Relaxed structures from a DFT study of an adatom of O on free-standing monolayer WSe2 (2H) under 4% biaxial tension

They can include metastable forms and reference structures, such as a clean host or a free molecule. Learned potentials proposed many of the starting structures, and made any amorphous part.

A slab (OSe72W36, charge -2, net moment 2 μB), relaxed in r2SCAN+rVV10:
109
Lattice="20.5869 0 0 -10.2934 17.8287 0 0 0 19" pbc="T T F"
Se -3.432 7.962 7.741
Se 3.433 7.962 7.741
Se -5.136 10.896 7.738
Se -1.712 10.932 7.742
Se 1.713 10.932 7.742
Se 5.137 10.896 7.738
Se 8.574 10.86 7.742
Se 12.015 10.86 7.743
Se 6.831 1.974 7.812
Se 10.294 1.975 7.793
Se 13.757 1.974 7.812
Se 5.126 4.93 7.799
Se 8.571 4.924 7.777
Se 12.018 4.924 7.777
Se 15.462 4.93 7.798
Se -1.708 5.036 7.777
Se 1.709 5.036 7.778
Se 6.858 7.896 7.75
Se 10.294 7.886 7.751
Se 13.73 7.896 7.75
Se 0.001 7.975 7.766
Se -6.836 13.837 7.765
Se 6.837 13.837 7.764
Se 10.294 13.822 7.777
Se -3.426 13.885 7.764
Se 0.001 13.896 7.762
Se 3.427 13.884 7.764
Se -5.169 16.843 7.825
Se 5.17 16.843 7.824
Se -1.723 16.853 7.79
Se 1.724 16.853 7.789
Se 3.368 1.965 7.879
Se 17.221 1.965 7.879
Se -8.589 16.784 7.863
Se 8.59 16.783 7.863
Se 0 1.901 8.194
W 5.124 2.959 9.441
W 8.571 2.96 9.41
W 12.017 2.96 9.41
W 15.464 2.959 9.441
W 6.858 5.931 9.388
W 10.294 5.92 9.384
W 13.731 5.931 9.388
W -3.43 6.021 9.389
W 0.001 6.026 9.409
W 3.431 6.021 9.389
W -5.148 8.926 9.36
W 5.15 8.926 9.359
W 8.576 8.885 9.362
W 12.012 8.885 9.362
W -1.726 8.968 9.367
W 1.727 8.968 9.366
W 6.851 11.848 9.363
W 10.294 11.829 9.365
W 13.737 11.848 9.363
W -3.426 11.896 9.367
W 0.001 11.912 9.369
W 3.428 11.896 9.367
W -5.132 14.834 9.403
W 5.133 14.834 9.402
W 8.543 14.759 9.41
W 12.045 14.76 9.41
W -1.713 14.864 9.391
W 1.714 14.864 9.391
W -3.433 17.82 9.425
W 0.001 17.826 9.408
W 3.434 17.82 9.425
W -1.788 3.197 9.504
W 1.789 3.196 9.505
W -6.873 17.757 9.49
W 6.874 17.756 9.49
W 10.294 17.519 9.617
Se 6.857 1.978 11.041
Se 10.294 1.977 11.025
Se 13.731 1.978 11.041
Se 8.575 4.95 11.01
Se 12.013 4.95 11.01
Se 5.137 4.977 11.014
Se 15.452 4.976 11.014
Se 6.859 7.921 10.985
Se 10.294 7.906 10.985
Se 13.729 7.921 10.985
Se -3.444 7.996 10.995
Se 0.001 8.02 10.994
Se 3.445 7.996 10.995
Se -5.138 10.888 10.983
Se -1.714 10.93 10.989
Se 1.715 10.93 10.989
Se 5.14 10.888 10.983
Se 8.573 10.853 10.98
Se 12.016 10.853 10.98
Se -6.823 13.781 11.011
Se 6.825 13.781 11.01
Se 10.294 13.77 11.004
Se -3.416 13.853 11.008
Se 0.001 13.873 11.003
Se 3.418 13.853 11.007
Se -1.708 16.83 11.026
Se 1.709 16.83 11.026
Se 3.401 1.968 11.076
Se 17.186 1.968 11.076
Se -1.762 5.166 11.084
Se 1.763 5.166 11.084
Se -8.476 16.612 11.119
Se 8.477 16.611 11.119
Se -5.114 16.795 11.056
Se 5.115 16.794 11.056
O 0 0.861 11.239
Se 0 2.627 11.262

A slab (OSe72W36, charge -2), relaxed in r2SCAN+rVV10:
109
Lattice="20.5869 0 0 -10.2934 17.8287 0 0 0 19" pbc="T T F"
Se -3.432 7.958 7.74
Se 3.429 7.953 7.741
Se -5.137 10.894 7.738
Se -1.715 10.927 7.745
Se 1.712 10.926 7.745
Se 5.135 10.891 7.739
Se 8.57 10.858 7.741
Se 12.016 10.858 7.741
Se 6.832 1.973 7.813
Se 10.292 1.976 7.797
Se 13.754 1.973 7.814
Se 5.126 4.928 7.801
Se 8.569 4.925 7.778
Se 12.017 4.924 7.778
Se 15.462 4.929 7.803
Se -1.71 5.021 7.777
Se 1.708 5.016 7.781
Se 6.856 7.894 7.751
Se 10.293 7.887 7.752
Se 13.73 7.894 7.751
Se -0.001 7.963 7.767
Se -6.841 13.839 7.761
Se 6.839 13.837 7.764
Se 10.294 13.818 7.767
Se -3.432 13.886 7.769
Se -0.002 13.895 7.764
Se 3.428 13.884 7.768
Se 5.172 16.849 7.826
Se -5.179 16.852 7.828
Se -1.727 16.852 7.792
Se 1.723 16.852 7.793
Se 3.376 1.97 7.868
Se 17.211 1.964 7.872
Se -8.596 16.792 7.862
Se 8.593 16.789 7.862
Se -0.006 1.923 8.181
W 5.123 2.956 9.443
W 8.568 2.962 9.411
W 12.017 2.962 9.411
W 15.464 2.955 9.443
W 6.857 5.931 9.388
W 10.293 5.92 9.384
W 13.73 5.931 9.388
W -3.423 6.019 9.389
W -0.002 6.006 9.408
W 3.426 6.013 9.39
W -5.149 8.923 9.36
W 5.147 8.92 9.361
W 8.572 8.885 9.362
W 12.013 8.885 9.362
W -1.729 8.96 9.367
W 1.726 8.959 9.367
W 6.849 11.847 9.362
W 10.293 11.828 9.362
W 13.737 11.849 9.361
W -3.432 11.893 9.368
W -0.001 11.909 9.37
W 3.429 11.891 9.368
W -5.145 14.839 9.402
W 5.14 14.839 9.402
W 8.553 14.757 9.403
W 12.036 14.759 9.403
W -1.716 14.864 9.393
W 1.712 14.862 9.393
W -3.437 17.82 9.426
W -0.003 17.824 9.409
W 3.434 17.818 9.426
W -1.808 3.186 9.509
W 1.804 3.173 9.509
W -6.882 17.783 9.491
W 6.875 17.77 9.49
W 10.292 17.563 9.603
Se 6.859 1.977 11.042
Se 10.292 1.978 11.024
Se 13.727 1.977 11.041
Se 5.136 4.976 11.014
Se 8.574 4.951 11.011
Se 12.013 4.951 11.01
Se 15.453 4.977 11.012
Se 6.858 7.919 10.986
Se 10.293 7.908 10.984
Se 13.728 7.92 10.985
Se -3.444 7.992 10.996
Se -0.001 8.008 10.992
Se 3.442 7.988 10.996
Se -5.141 10.888 10.983
Se -1.717 10.925 10.988
Se 1.715 10.924 10.988
Se 5.139 10.885 10.983
Se 8.571 10.853 10.977
Se 12.015 10.854 10.977
Se -6.834 13.785 11.008
Se 6.832 13.783 11.006
Se 10.294 13.769 11.001
Se -3.425 13.855 11.005
Se -0.002 13.871 11.004
Se 3.421 13.853 11.005
Se -1.712 16.83 11.027
Se 1.708 16.829 11.026
Se 3.413 1.974 11.092
Se 17.174 1.968 11.088
Se 1.761 5.149 11.085
Se -1.763 5.156 11.087
Se -8.496 16.621 11.103
Se 8.493 16.617 11.102
Se -5.125 16.803 11.054
Se 5.119 16.799 11.056
O -0.004 0.87 11.245
Se -0.006 2.643 11.262

A slab (OSe72W36, charge -2), relaxed in HSE06:
109
Lattice="20.5122 0 0 -10.2561 17.7641 0 0 0 19" pbc="T T F"
Se -3.416 7.945 7.747
Se 5.116 10.843 7.749
Se -5.116 10.861 7.748
Se 6.811 1.964 7.822
Se 10.259 1.966 7.808
Se 13.711 1.961 7.829
Se 5.111 4.907 7.812
Se 8.544 4.904 7.787
Se 11.982 4.902 7.79
Se 15.424 4.911 7.822
Se -1.698 5.032 7.77
Se 1.699 4.989 7.799
Se 0.002 7.939 7.779
Se 3.416 7.917 7.753
Se 6.834 7.861 7.76
Se 10.262 7.854 7.763
Se 13.687 7.862 7.763
Se 8.542 10.813 7.75
Se 11.977 10.816 7.753
Se -1.707 10.894 7.754
Se 1.706 10.885 7.754
Se -6.813 13.79 7.768
Se -3.422 13.84 7.779
Se -0.005 13.844 7.774
Se 3.411 13.827 7.776
Se 6.812 13.777 7.777
Se 10.267 13.763 7.779
Se -5.17 16.798 7.846
Se -1.723 16.792 7.801
Se 1.714 16.787 7.805
Se 5.141 16.772 7.827
Se 17.161 1.939 7.904
Se 3.36 1.97 7.873
Se -8.567 16.733 7.876
Se 8.558 16.71 7.872
Se -0.038 1.913 8.202
W 5.109 2.943 9.449
W 8.539 2.95 9.418
W 11.975 2.947 9.42
W 6.838 5.907 9.395
W 10.262 5.894 9.392
W 13.687 5.906 9.397
W -3.387 6.022 9.396
W -0.006 5.991 9.418
W 3.416 5.983 9.399
W 8.545 8.848 9.368
W 11.975 8.85 9.369
W -5.126 8.899 9.367
W -1.722 8.938 9.375
W 1.721 8.927 9.375
W 5.129 8.879 9.367
W -6.821 11.811 9.369
W 3.415 11.843 9.374
W 6.825 11.793 9.367
W 10.258 11.78 9.368
W -3.417 11.855 9.375
W -0.001 11.867 9.377
W 8.527 14.689 9.41
W 12.004 14.704 9.411
W -5.13 14.785 9.411
W -1.712 14.812 9.4
W 1.702 14.802 9.4
W 5.11 14.778 9.408
W 3.423 17.744 9.434
W -3.422 17.759 9.434
W -0.006 17.758 9.417
W 15.415 2.934 9.454
W 1.788 3.141 9.515
W -1.811 3.236 9.517
W -6.866 17.741 9.502
W 6.837 17.655 9.496
W 10.246 17.48 9.614
Se 6.838 1.969 11.048
Se 10.258 1.968 11.029
Se 13.682 1.963 11.046
Se 8.548 4.931 11.015
Se 11.977 4.929 11.015
Se 5.123 4.956 11.016
Se 15.416 4.961 11.009
Se 6.836 7.887 10.99
Se 10.261 7.876 10.987
Se 13.685 7.89 10.988
Se -3.428 7.979 11.003
Se 0.002 7.985 10.997
Se 3.428 7.953 11
Se 5.121 10.838 10.986
Se 8.542 10.809 10.98
Se 11.976 10.812 10.979
Se -5.12 10.854 10.987
Se -1.709 10.892 10.994
Se 1.709 10.883 10.993
Se -6.807 13.735 11.017
Se 6.804 13.723 11.005
Se 10.266 13.713 11.003
Se -3.413 13.808 11.01
Se -0.004 13.82 11.009
Se 3.403 13.795 11.01
Se -1.708 16.768 11.034
Se 1.699 16.763 11.029
Se 17.127 1.938 11.074
Se 3.405 1.983 11.101
Se 1.754 5.118 11.086
Se -1.751 5.171 11.108
Se 8.456 16.534 11.108
Se -8.466 16.562 11.113
Se -5.114 16.748 11.055
Se 5.088 16.719 11.067
O -0.03 0.869 11.235
Se -0.042 2.627 11.253

A slab (OSe72W36), relaxed in r2SCAN+rVV10:
109
Lattice="20.5869 0 0 -10.2934 17.8287 0 0 0 19" pbc="T T F"
Se 6.873 1.978 7.848
Se 8.579 4.953 7.846
Se 6.862 7.924 7.845
Se 10.294 7.923 7.846
Se 5.138 10.89 7.849
Se 12.018 10.888 7.847
Se 8.579 16.69 7.848
Se -8.575 16.839 7.847
Se 3.465 1.98 7.863
Se 10.287 1.978 7.851
Se 13.692 1.979 7.869
Se 0.13 2.059 7.851
Se 17.027 2.059 7.855
Se -1.716 4.956 7.856
Se 1.729 4.985 7.867
Se 5.152 4.956 7.853
Se 12.006 4.955 7.857
Se 15.426 4.983 7.871
Se -3.428 7.921 7.867
Se -0.003 7.922 7.866
Se 3.431 7.934 7.85
Se 13.725 7.932 7.852
Se -5.143 10.895 7.853
Se -1.715 10.894 7.855
Se 1.713 10.897 7.855
Se 8.578 10.89 7.85
Se 6.842 13.841 7.862
Se 10.313 13.839 7.86
Se -6.861 13.869 7.858
Se -3.429 13.866 7.851
Se 0.001 13.866 7.854
Se 3.432 13.871 7.863
Se -5.148 16.838 7.859
Se -1.713 16.835 7.852
Se 1.72 16.838 7.864
Se 5.145 16.839 7.854
W 6.868 0.001 9.473
W 10.289 0.001 9.476
O 18.873 0.992 9.513
W -1.714 3.019 9.506
W 1.801 3.021 9.493
W 5.174 2.972 9.475
W 8.578 2.972 9.47
W 11.984 2.972 9.481
W 15.357 3.021 9.499
W -3.418 5.944 9.494
W -0.012 5.944 9.492
W 6.867 5.946 9.467
W 10.289 5.946 9.469
W 3.445 5.966 9.478
W 13.711 5.965 9.482
W -5.15 8.918 9.478
W -1.716 8.92 9.482
W 1.719 8.919 9.478
W 5.148 8.915 9.469
W 8.578 8.91 9.466
W 12.009 8.914 9.47
W -6.861 11.881 9.473
W -3.429 11.887 9.474
W -0.001 11.887 9.475
W 3.429 11.882 9.476
W 6.851 11.864 9.474
W 10.306 11.863 9.473
W 8.579 14.762 9.489
W -8.57 14.868 9.483
W -5.141 14.854 9.475
W -1.715 14.855 9.473
W 1.711 14.855 9.479
W 5.14 14.868 9.488
W -10.252 17.807 9.5
W -6.867 17.819 9.484
W 3.438 17.818 9.491
W 6.825 17.807 9.503
Se 3.48 1.979 11.106
Se 6.877 1.979 11.097
Se 10.278 1.979 11.1
Se 13.678 1.98 11.113
Se -1.714 4.968 11.141
Se 1.741 4.994 11.11
Se 5.161 4.96 11.093
Se 8.577 4.956 11.09
Se 11.994 4.961 11.097
Se 15.417 4.994 11.114
Se -3.432 7.933 11.103
Se 0.001 7.933 11.102
Se 3.439 7.938 11.099
Se 6.865 7.923 11.088
Se 10.29 7.924 11.089
Se 13.717 7.939 11.101
Se -5.145 10.899 11.095
Se -1.716 10.901 11.098
Se 1.713 10.898 11.097
Se 5.14 10.885 11.097
Se 8.579 10.881 11.091
Se 12.017 10.885 11.095
Se 6.841 13.827 11.106
Se 10.318 13.827 11.103
Se -6.856 13.863 11.094
Se -3.428 13.866 11.095
Se -0.004 13.865 11.097
Se 3.426 13.863 11.099
Se -8.563 16.83 11.131
Se -5.139 16.834 11.094
Se -1.716 16.834 11.095
Se 1.709 16.835 11.1
Se 5.136 16.83 11.136
Se 0.142 2.062 11.152
Se 17.018 2.061 11.155
Se 8.581 16.676 11.15

A slab (OSe72W36), relaxed in HSE06:
109
Lattice="20.5122 0 0 -10.2561 17.7641 0 0 0 19" pbc="T T F"
Se 3.455 1.973 7.872
Se 6.849 1.971 7.861
Se 10.249 1.97 7.864
Se 13.642 1.972 7.877
Se 16.969 2.05 7.864
Se 0.13 2.05 7.861
Se -1.709 4.941 7.86
Se 5.135 4.938 7.867
Se 8.548 4.935 7.862
Se 11.961 4.938 7.87
Se 1.726 4.968 7.875
Se 15.37 4.967 7.878
Se -3.416 7.894 7.877
Se -0.002 7.894 7.877
Se 3.421 7.906 7.863
Se 6.838 7.895 7.861
Se 10.257 7.894 7.861
Se 13.675 7.904 7.864
Se 8.547 10.849 7.865
Se 11.975 10.848 7.861
Se -5.124 10.856 7.866
Se -1.708 10.856 7.866
Se 1.708 10.857 7.868
Se 5.12 10.85 7.862
Se -6.834 13.817 7.87
Se -3.415 13.815 7.864
Se 0.001 13.816 7.866
Se 3.419 13.819 7.874
Se 6.818 13.789 7.872
Se 10.279 13.787 7.87
Se 8.55 16.63 7.859
Se -8.54 16.774 7.853
Se -5.128 16.776 7.872
Se -1.707 16.775 7.866
Se 1.713 16.777 7.875
Se 5.125 16.776 7.858
W 6.844 0.001 9.483
W 10.253 0.001 9.485
O 18.806 0.987 9.513
W -1.706 3.013 9.507
W 1.797 3.011 9.497
W 5.156 2.96 9.485
W 8.548 2.961 9.481
W 11.941 2.96 9.488
W 15.302 3.01 9.5
W -3.404 5.922 9.497
W -0.012 5.921 9.496
W 3.433 5.945 9.486
W 6.843 5.924 9.479
W 10.252 5.924 9.48
W 13.663 5.944 9.489
W -5.131 8.886 9.486
W -1.709 8.889 9.489
W 1.713 8.886 9.486
W 5.129 8.883 9.481
W 8.548 8.878 9.478
W 11.966 8.882 9.48
W -6.835 11.838 9.482
W -3.416 11.844 9.483
W -0.001 11.844 9.484
W 3.418 11.839 9.485
W 6.826 11.822 9.484
W 10.271 11.821 9.483
W 8.55 14.706 9.493
W -8.537 14.814 9.489
W -5.121 14.799 9.483
W -1.708 14.801 9.482
W 1.705 14.8 9.487
W 5.123 14.815 9.493
W -10.208 17.74 9.502
W 6.798 17.739 9.504
W -6.843 17.753 9.491
W 3.428 17.753 9.495
Se 3.466 1.972 11.109
Se 6.853 1.971 11.104
Se 10.242 1.971 11.106
Se 13.632 1.973 11.113
Se 0.141 2.053 11.145
Se 16.961 2.052 11.147
Se 5.142 4.941 11.099
Se 8.547 4.937 11.097
Se 11.953 4.942 11.101
Se -1.708 4.95 11.141
Se 1.735 4.974 11.112
Se 15.363 4.974 11.114
Se -3.419 7.903 11.105
Se 0.001 7.903 11.104
Se 3.426 7.909 11.105
Se 6.841 7.895 11.096
Se 10.254 7.895 11.097
Se 13.669 7.91 11.106
Se 5.121 10.846 11.103
Se 8.548 10.843 11.097
Se 11.975 10.846 11.102
Se -5.125 10.859 11.1
Se -1.709 10.861 11.103
Se 1.707 10.859 11.102
Se -6.83 13.813 11.099
Se -3.415 13.815 11.101
Se -0.003 13.815 11.103
Se 3.414 13.814 11.102
Se 6.818 13.779 11.108
Se 10.283 13.778 11.107
Se 8.552 16.618 11.143
Se -8.53 16.767 11.135
Se -5.121 16.773 11.099
Se -1.709 16.773 11.1
Se 1.705 16.774 11.103
Se 5.118 16.769 11.138

A slab (OSe72W36, charge +1, net moment 1 μB), relaxed in HSE06:
109
Lattice="20.5122 0 0 -10.2561 17.7641 0 0 0 19" pbc="T T F"
Se 0.009 2.001 7.133
Se 17.084 2.001 7.133
Se 6.818 13.795 7.133
Se 10.275 13.795 7.133
Se -8.519 16.771 7.133
Se 5.1 16.771 7.133
Se 3.421 1.975 7.159
Se 6.839 1.974 7.157
Se 10.255 1.974 7.158
Se 13.672 1.975 7.159
Se -1.709 4.938 7.161
Se 1.712 4.943 7.154
Se 5.129 4.935 7.157
Se 8.547 4.934 7.16
Se 11.964 4.935 7.158
Se 15.381 4.943 7.155
Se -3.419 7.897 7.16
Se 0 7.897 7.16
Se 3.418 7.896 7.161
Se 6.837 7.894 7.157
Se 10.256 7.894 7.158
Se 13.676 7.895 7.161
Se 5.122 10.849 7.155
Se 11.972 10.849 7.155
Se -5.126 10.855 7.16
Se -1.709 10.856 7.163
Se 1.707 10.855 7.16
Se 8.547 10.853 7.159
Se -6.834 13.815 7.161
Se -3.417 13.815 7.16
Se -0.002 13.815 7.16
Se 3.416 13.815 7.161
Se -5.119 16.775 7.154
Se -1.709 16.776 7.161
Se 1.7 16.775 7.155
Se 8.547 16.777 7.2
W 0.067 0.039 8.746
W 17.026 0.039 8.746
W 8.547 14.726 8.746
W 6.838 0.001 8.774
W 10.256 0.001 8.775
W 1.705 2.971 8.768
W 5.132 2.963 8.772
W 8.547 2.959 8.774
W 11.962 2.963 8.773
W 15.388 2.971 8.768
W 18.803 2.953 8.766
W 0.004 5.924 8.774
W 3.42 5.921 8.774
W 6.836 5.922 8.774
W 10.257 5.922 8.774
W 13.674 5.921 8.774
W 17.089 5.924 8.774
W -5.127 8.883 8.777
W -1.709 8.881 8.777
W 1.708 8.883 8.776
W 5.129 8.881 8.774
W 8.547 8.878 8.773
W 11.964 8.881 8.775
W -3.42 11.843 8.777
W 0.001 11.843 8.777
W 3.418 11.837 8.774
W 6.826 11.841 8.768
W 10.267 11.841 8.768
W 13.675 11.838 8.774
W -5.124 14.805 8.774
W -1.709 14.801 8.777
W 1.705 14.805 8.774
W 5.135 14.807 8.766
W 11.959 14.807 8.766
W -6.831 17.755 8.768
W 3.412 17.755 8.768
Se 8.547 16.777 10.231
Se 0.007 1.978 10.388
Se 3.418 1.973 10.381
Se 6.837 1.974 10.39
Se 10.256 1.975 10.39
Se 13.676 1.973 10.381
Se 17.087 1.978 10.388
Se -1.709 4.928 10.383
Se 1.711 4.937 10.391
Se 5.129 4.934 10.39
Se 8.547 4.934 10.389
Se 11.965 4.934 10.39
Se 15.383 4.937 10.391
Se -3.419 7.894 10.393
Se 0 7.894 10.393
Se 3.419 7.895 10.39
Se 6.838 7.895 10.39
Se 10.255 7.895 10.39
Se 13.674 7.895 10.39
Se -5.129 10.856 10.393
Se -1.709 10.856 10.391
Se 1.71 10.856 10.393
Se 5.127 10.853 10.391
Se 8.547 10.857 10.381
Se 11.967 10.853 10.391
Se -6.843 13.819 10.383
Se -3.419 13.817 10.393
Se 0.001 13.817 10.393
Se 3.424 13.819 10.383
Se 6.837 13.809 10.388
Se 10.256 13.809 10.388
Se -8.54 16.781 10.388
Se -5.125 16.777 10.391
Se -1.709 16.778 10.39
Se 1.707 16.777 10.391
Se 5.121 16.781 10.388
O 8.547 16.777 11.867

A slab (OSe72W36, charge +1, net moment 1 μB), relaxed in HSE06:
109
Lattice="20.5122 0 0 -10.2561 17.7641 0 0 0 19" pbc="T T F"
Se -3.423 7.916 7.742
Se 3.425 7.925 7.746
Se 6.838 7.883 7.741
Se 10.255 7.872 7.741
Se 13.674 7.878 7.741
Se -5.117 10.85 7.736
Se 8.541 10.831 7.737
Se 11.967 10.83 7.736
Se -1.706 10.875 7.745
Se 1.708 10.879 7.746
Se 5.121 10.86 7.74
Se 6.822 1.974 7.791
Se 10.254 1.972 7.777
Se 13.681 1.971 7.79
Se 17.113 1.979 7.837
Se 5.128 4.922 7.782
Se 8.544 4.919 7.762
Se 11.965 4.919 7.76
Se 15.384 4.921 7.784
Se -1.716 4.977 7.791
Se 1.711 5.003 7.783
Se -0.002 7.919 7.772
Se -6.814 13.786 7.753
Se -3.415 13.828 7.762
Se 0.002 13.836 7.761
Se 3.419 13.834 7.763
Se 6.817 13.796 7.761
Se 10.249 13.781 7.766
Se -5.134 16.781 7.807
Se -1.714 16.79 7.779
Se 1.717 16.79 7.778
Se 5.159 16.799 7.824
Se 3.379 1.975 7.856
Se -8.56 16.744 7.877
Se 8.556 16.747 7.857
Se -0.01 1.92 8.148
W 6.84 0.006 9.412
W 10.257 0.002 9.396
W 13.668 0.006 9.413
W 5.123 2.959 9.424
W 8.543 2.957 9.395
W 11.963 2.961 9.395
W 15.377 2.953 9.424
W 6.842 5.925 9.378
W 10.255 5.911 9.372
W 13.665 5.921 9.377
W -3.434 5.976 9.387
W 0.002 5.967 9.413
W 3.439 5.978 9.387
W -1.722 8.913 9.37
W 1.718 8.918 9.371
W 5.138 8.893 9.36
W 8.546 8.864 9.357
W 11.965 8.863 9.356
W 15.378 8.885 9.358
W -3.417 11.845 9.366
W 6.831 11.816 9.363
W 10.252 11.798 9.361
W 13.686 11.809 9.358
W 0 11.857 9.37
W 3.417 11.852 9.369
W 8.518 14.726 9.404
W 11.996 14.709 9.397
W -5.124 14.783 9.394
W -1.708 14.809 9.386
W 1.71 14.812 9.387
W 5.123 14.788 9.398
W 17.11 -0.001 9.48
W 18.695 3.103 9.492
W 1.782 3.155 9.489
W -6.808 17.731 9.469
W 10.229 17.53 9.618
Se 6.846 1.981 11.031
Se 10.254 1.976 11.013
Se 13.655 1.978 11.032
Se 8.55 4.941 11
Se 11.959 4.941 11.001
Se 5.145 4.964 11.01
Se 15.366 4.961 11.006
Se -3.438 7.947 10.995
Se 6.842 7.901 10.985
Se 10.257 7.887 10.98
Se 13.669 7.898 10.983
Se -0.002 7.962 10.997
Se 3.439 7.954 10.994
Se -5.123 10.844 10.981
Se 8.543 10.822 10.98
Se 11.969 10.822 10.976
Se -1.711 10.877 10.99
Se 1.71 10.88 10.992
Se 5.125 10.852 10.984
Se -6.806 13.735 11.006
Se 6.805 13.747 11.011
Se 10.253 13.73 11.003
Se -3.409 13.802 11.001
Se 0.001 13.82 10.999
Se 3.409 13.809 11.005
Se -5.086 16.743 11.045
Se -1.701 16.774 11.016
Se 1.702 16.774 11.019
Se 5.102 16.757 11.038
Se 3.417 1.992 11.075
Se 17.059 1.994 11.09
Se -1.774 5.096 11.07
Se 1.775 5.125 11.074
Se -8.442 16.565 11.079
Se 8.439 16.589 11.105
O 0.149 0.9 11.222
Se -0.026 2.643 11.264

A slab (OSe72W36), relaxed in HSE06:
109
Lattice="20.5122 0 0 -10.2561 17.7641 0 0 0 19" pbc="T T F"
Se 8.543 4.912 7.735
Se 11.967 4.912 7.735
Se -3.421 7.912 7.714
Se -0.001 7.908 7.742
Se 3.419 7.912 7.714
Se 6.835 7.874 7.714
Se 10.255 7.867 7.716
Se 13.675 7.874 7.714
Se 8.542 10.83 7.708
Se 11.968 10.83 7.709
Se -5.121 10.852 7.712
Se -1.708 10.872 7.717
Se 1.706 10.872 7.717
Se 5.119 10.852 7.711
Se -6.82 13.795 7.729
Se -3.421 13.83 7.735
Se -0.001 13.833 7.736
Se 3.419 13.829 7.734
Se 6.818 13.795 7.729
Se 10.255 13.786 7.74
Se 3.387 1.972 7.814
Se 6.823 1.963 7.766
Se 10.255 1.965 7.754
Se 13.688 1.963 7.765
Se 17.124 1.972 7.814
Se 5.123 4.912 7.757
Se 15.388 4.912 7.757
Se -1.711 4.969 7.759
Se 1.709 4.969 7.759
Se -8.576 16.752 7.835
Se -5.167 16.794 7.797
Se -1.719 16.785 7.753
Se 1.717 16.785 7.753
Se 5.165 16.794 7.797
Se 8.574 16.751 7.834
Se -0.001 1.907 8.094
W 6.843 5.916 9.349
W 10.255 5.904 9.345
W 13.668 5.916 9.35
W -1.72 8.908 9.34
W 1.718 8.908 9.34
W 5.132 8.883 9.329
W 8.544 8.861 9.328
W 11.967 8.861 9.328
W 15.379 8.883 9.329
W -3.417 11.846 9.338
W 3.415 11.846 9.338
W 6.831 11.813 9.332
W 10.255 11.797 9.332
W 13.68 11.814 9.332
W -0.001 11.851 9.341
W 5.126 2.946 9.397
W 15.385 2.946 9.397
W 8.542 2.953 9.369
W 11.968 2.953 9.369
W -3.43 5.97 9.356
W -0.001 5.955 9.38
W 3.428 5.969 9.356
W 8.516 14.724 9.373
W 11.994 14.724 9.373
W -5.128 14.782 9.369
W -1.713 14.806 9.359
W 1.711 14.806 9.358
W 5.126 14.782 9.368
W -3.417 17.762 9.386
W -0.001 17.757 9.37
W 3.416 17.762 9.386
W 1.793 3.095 9.461
W 18.719 3.095 9.461
W -6.863 17.754 9.453
W 6.861 17.754 9.452
W 10.254 17.548 9.586
Se 10.255 7.883 10.949
Se 8.543 10.822 10.948
Se 11.968 10.821 10.948
Se 6.848 1.971 11.004
Se 10.255 1.969 10.984
Se 13.662 1.971 11.004
Se 8.549 4.935 10.972
Se 11.962 4.935 10.972
Se 5.138 4.955 10.977
Se 15.373 4.954 10.977
Se -1.769 5.086 11.035
Se 1.767 5.086 11.034
Se -3.435 7.941 10.963
Se -0.001 7.949 10.964
Se 3.433 7.941 10.963
Se 6.839 7.894 10.953
Se 13.672 7.894 10.953
Se -5.126 10.845 10.95
Se 5.124 10.845 10.95
Se -1.711 10.871 10.96
Se 1.709 10.872 10.96
Se -6.811 13.744 10.98
Se 6.809 13.744 10.979
Se 10.255 13.734 10.97
Se -3.413 13.803 10.974
Se -0.001 13.815 10.969
Se 3.411 13.803 10.974
Se 5.11 16.75 11.01
Se -5.112 16.75 11.01
Se -1.705 16.767 10.991
Se 1.703 16.767 10.99
Se 3.431 1.986 11.056
Se 17.08 1.986 11.056
Se -8.465 16.583 11.069
Se 8.462 16.582 11.069
Se 0 2.606 11.243
O -0.003 0.867 11.292
